Relaxed point defects in TePbLi2O6 (R3)

Each is one defect in a periodic cell, named by the atoms that it adds and removes. Nearby atoms may have rearranged, and its site needn't be the most stable one. Unless it was free, the lattice is the bulk crystal's, which may come from another functional.

One O vacancy (Li16O47Pb8Te8), relaxed in r2SCAN+rVV10:
79
Lattice="5.3353 9.241 0 0 -18.4819 0 0 6.1606 -9.3232" pbc="T T T"
Li 2.565 -4.691 -8.856
Li 2.757 4.702 -8.859
Li 0.045 -9.178 -8.845
Li 5.258 9.233 -8.8
O 0.892 -10.985 -8.242
O 0.661 -4.523 -8.158
O 3.531 -2.943 -8.209
O 3.687 2.905 -8.164
O 1.084 -7.524 -8.142
O 3.676 -6.364 -8.12
O 0.951 -1.693 -8.139
O 3.351 0.065 -8.091
O 1.076 1.759 -8.137
O 0.718 4.74 -8.144
O 3.667 6.323 -8.098
O 3.362 9.243 -8.095
Te 5.184 -2.997 -7.382
Te 2.712 1.614 -7.159
Te 5.289 6.218 -7.172
Te 2.721 -7.774 -7.146
Pb 0.101 -6.117 -6.74
Pb 2.579 -1.461 -6.659
Pb 0.016 3.118 -6.714
Pb 2.513 7.456 -6.137
O 4.646 -1.684 -6.032
O 2.048 -6.301 -5.947
O 4.77 -4.204 -5.896
O 1.557 -3.153 -5.95
O 1.872 0.364 -5.868
O 4.217 1.568 -5.908
O 1.993 2.986 -5.942
O 4.558 4.884 -5.892
O 4.72 7.539 -5.887
O 4.25 10.75 -5.888
O 1.874 -8.905 -5.848
Li 0.019 -9.119 -5.18
Li 5.33 9.269 -5.16
Li 2.651 -4.595 -5.084
Li 2.978 4.307 -4.896
Li 2.632 -7.698 -4.252
Li 0.029 -3.058 -4.248
Li 2.646 1.47 -4.166
Li 5.203 -3.15 -4.101
O 1.041 -10.694 -3.497
O 3.611 -9.503 -3.498
O 0.648 -7.673 -3.489
O 3.711 -5.96 -3.505
O 0.934 -4.854 -3.466
O 3.31 -3.064 -3.491
O 1.034 -1.385 -3.505
O 3.622 -0.253 -3.511
O 0.678 1.592 -3.479
O 3.324 6.152 -3.451
O 0.966 -14.063 -3.433
O 3.666 3.218 -3.427
Te 2.666 -10.814 -2.476
Te 5.319 -6.168 -2.486
Te 2.647 -1.563 -2.5
Te 5.32 3.052 -2.474
Pb 0.001 -0.005 -2.084
Pb 5.313 -0.025 -2.085
Pb 2.644 -4.647 -2.039
Pb 2.644 4.586 -1.948
O 1.933 -9.452 -1.28
O 4.459 -7.472 -1.298
O 1.83 -2.849 -1.264
O 4.18 -1.632 -1.276
O 1.957 -0.212 -1.269
O 1.848 -12.072 -1.204
O 1.517 -6.255 -1.25
O 4.603 -4.825 -1.236
O 4.517 1.761 -1.244
O 1.473 2.993 -1.203
O 4.628 4.404 -1.223
O 4.196 7.63 -1.25
Li 5.327 6.125 -0.458
Li 2.61 -7.749 -0.434
Li 5.277 -3.092 -0.433
Li 2.719 1.546 -0.066
